Relaxed point defects in Ir13Ga12Si16 (Pm-3m)

Each is one defect in a periodic cell, named by the atoms that it adds and removes. Nearby atoms may have rearranged, and its site needn't be the most stable one. Unless it was free, the lattice is the bulk crystal's, which may come from another functional.

One Ir vacancy (Ga24Ir25Si32), relaxed in r2SCAN:
81
Lattice="8.5313 8.5313 0 8.5313 0 8.5313 -17.0626 -17.0626 -17.0626" pbc="T T T"
Si -15.666 -15.666 -15.666
Si -9.928 -9.928 -15.666
Ir -12.797 -12.797 -15.625
Si -14.208 -14.208 -14.208
Si -11.386 -11.386 -14.208
Ir -8.531 -8.531 -14.229
Si -11.452 -14.142 -14.142
Ir -12.797 -15.625 -12.797
Ir -9.968 -12.797 -12.797
Ga -8.531 -10.655 -12.797
Ga -6.408 -8.531 -12.797
Si -11.452 -11.452 -11.452
Si -5.611 -5.611 -11.452
Si -11.386 -14.208 -11.386
Ir -8.531 -8.531 -11.297
Ga -8.531 -12.797 -10.655
Ga -4.266 -8.531 -10.655
Si -10.032 -10.032 -10.032
Si -7.031 -10.032 -10.032
Si -7.031 -7.031 -10.032
Ir -4.266 -4.266 -9.968
Si -9.928 -15.666 -9.928
Ir -8.531 -14.229 -8.531
Ga -6.408 -12.797 -8.531
Ir -8.531 -11.297 -8.531
Ga -4.266 -10.655 -8.531
Ir -8.531 -8.531 -8.531
Ir -5.766 -8.531 -8.531
Ir -2.833 -8.531 -8.531
Ga -4.266 -6.408 -8.531
Ga -2.123 -4.265 -8.531
Si -1.397 -7.135 -7.135
Ir -4.266 -4.266 -7.094
Si -7.031 -10.032 -7.031
Si -7.031 -7.031 -7.031
Si -1.501 -1.501 -7.031
Ga -4.266 -8.531 -6.408
Ga 0 -4.265 -6.408
Ir 0 0 -5.766
Si -2.855 -5.676 -5.676
Si -5.611 -11.452 -5.611
Si -5.611 -5.611 -5.611
Si -2.921 -2.921 -5.611
Ir -4.266 -9.968 -4.266
Ga -2.123 -8.531 -4.265
Ir -4.266 -7.094 -4.266
Ga 0 -6.408 -4.265
Ir -1.437 -4.266 -4.266
Ir 1.437 -4.266 -4.266
Ga 0 -2.123 -4.266
Ga 2.123 0 -4.266
Si -2.921 -5.611 -2.921
Si -2.855 -2.855 -2.855
Si 2.855 -2.855 -2.855
Si 2.855 2.855 -2.855
Ir 0 0 -2.833
Ga 0 -4.266 -2.123
Ga 4.266 0 -2.123
Si -1.501 -7.031 -1.501
Si -1.397 -1.397 -1.397
Si 1.397 -1.397 -1.397
Si 1.397 1.397 -1.397
Ir 4.266 4.266 -1.437
Ir 0 -5.766 0
Ga 2.123 -4.266 0
Ir 0 -2.833 0
Ga 4.266 -2.123 0
Ir 2.833 0 0
Ir 5.766 0 0
Ga 4.266 2.123 0
Ga 6.408 4.265 0
Si 1.397 -1.397 1.397
Si 7.031 1.501 1.501
Ga 4.266 0 2.123
Ga 8.531 4.265 2.123
Si 2.855 -2.855 2.855
Ir 4.266 -1.437 4.266
Ga 6.408 0 4.265
Ga 8.531 2.123 4.265
Ir 9.968 4.266 4.266
Si 11.452 5.611 5.611
